Relaxed crystal structures

SrLaYSe4 (I212121), relaxed in HSE06:
{"group": "I2_12_12_1", "cell": {"a": 8.926, "b": 9.111, "c": 8.973}, "sites": [["La", "4a", 0.3729, 0, 0.25], ["Y", "4b", 0.25, 0.3728, 0], ["Sr", "4c", 0, 0.25, 0.3775], ["Se", "8d", 0.0691, 0.0792, 0.0665], ["Se", "8d", 0.3225, 0.3283, 0.3124]]}

SrLa2Se2S2 (I212121), relaxed in HSE06:
{"group": "I2_12_12_1", "cell": {"a": 8.94, "b": 8.997, "c": 8.946}, "sites": [["La", "4a", 0.3662, 0, 0.25], ["La", "4b", 0.25, 0.3733, 0], ["Sr", "4c", 0, 0.25, 0.3696], ["S", "8d", 0.0744, 0.0752, 0.0656], ["Se", "8d", 0.3274, 0.327, 0.3217]]}

SrLa2Se2S2 (Pnma), relaxed in HSE06:
{"group": "Pnma", "cell": {"a": 12.104, "b": 4.311, "c": 15.304}, "sites": [["Sr", "4c", 0.7374, 0.25, 0.6565], ["La", "4c", 0.434, 0.25, 0.1025], ["La", "4c", 0.4025, 0.25, 0.5994], ["Se", "4c", 0.2231, 0.25, 0.194], ["S", "4c", 0.1512, 0.25, 0.487], ["Se", "4c", 0.4979, 0.25, 0.7827], ["S", "4c", 0.4335, 0.25, 0.4152]]}

SrLa2Se2S2 (Fdd2), relaxed in HSE06:
{"group": "Fdd2", "cell": {"a": 12.569, "b": 12.796, "c": 8.961}, "sites": [["Sr", "8a", 0, 0, 0.99], ["La", "16b", 0.3151, 0.9418, 0.1252], ["S", "16b", 0.1994, 0.1267, 0.9365], ["Se", "16b", 0.1243, 0.799, 0.0507]]}
